Relaxed point defects in Hf4ZrN5 (I4/m)

Each is one defect in a periodic cell, named by the atoms that it adds and removes. Nearby atoms may have rearranged, and its site needn't be the most stable one. Unless it was free, the lattice is the bulk crystal's, which may come from another functional.

One N vacancy (Hf32N39Zr8), relaxed in r2SCAN:
79
Lattice="-7.1798 7.1798 0 7.1798 0 9.0657 14.3596 14.3596 18.1314" pbc="T T T"
N -3.59 3.59 0
N -1.407 4.33 2.266
Hf -5.02 7.905 2.266
Hf 1.414 2.832 4.513
N 3.59 3.59 4.533
N 0.739 4.972 4.542
N -2.208 6.441 4.542
Hf -2.855 8.611 4.529
N 4.32 1.399 6.806
Zr 3.59 3.59 6.799
Hf 0.724 5.03 6.814
N 2.86 5.781 6.806
N 0 7.18 6.794
Hf 2.15 7.904 6.814
Hf -0.724 9.33 6.814
N -1.399 11.499 6.793
N 6.438 2.215 9.051
Hf 5.749 4.325 9.07
Hf 2.832 5.766 9.086
N 4.972 6.441 9.057
Zr 7.18 7.18 9.084
N 2.215 7.922 9.051
Hf 4.325 8.611 9.07
Hf 1.414 10.012 9.086
N 3.59 10.77 9.066
N 0.739 12.152 9.057
N 8.601 2.898 11.332
Hf 7.892 5.022 11.332
Hf 5.022 6.468 11.332
N 7.18 7.18 11.332
N 4.33 8.587 11.332
Hf 6.468 9.338 11.332
Zr 3.59 10.77 11.332
N 5.759 11.462 11.332
N 2.849 12.952 11.332
Hf 2.158 15.072 11.332
Hf 10.035 5.749 13.595
Zr 7.18 7.18 13.58
N 9.387 7.919 13.608
N 6.441 9.387 13.608
Hf 8.611 10.035 13.595
N 10.77 10.77 13.599
Hf 5.766 11.528 13.579
N 7.922 12.145 13.613
N 4.965 13.618 13.613
Hf 4.348 15.773 13.579
Hf 12.209 6.456 15.85
N 11.499 8.578 15.859
N 8.578 10.04 15.871
Zr 10.77 10.77 15.865
Hf 7.904 12.209 15.85
N 10.04 12.961 15.859
N 7.18 14.36 15.87
Hf 9.33 15.083 15.85
Hf 6.456 16.51 15.85
N 5.781 18.679 15.871
N 13.62 9.387 18.122
Hf 10.035 12.928 18.135
N 12.145 13.618 18.117
Zr 14.36 14.36 18.142
N 9.387 15.099 18.122
Hf 8.611 17.214 18.135
N 7.922 19.325 18.117
Hf 12.946 11.528 18.151
Hf 11.528 15.773 18.151
N 15.767 10.029 20.398
Hf 15.084 12.2 20.398
Hf 12.2 13.635 20.398
N 11.462 15.78 20.398
Hf 13.635 16.519 20.398
Zr 10.77 17.949 20.398
N 10.077 20.119 20.398
Hf 17.192 12.946 22.644
Zr 14.36 14.36 22.653
N 16.574 15.101 22.679
N 13.618 16.574 22.679
Hf 12.928 18.685 22.66
Hf 19.389 13.636 24.945
N 15.758 17.22 24.924
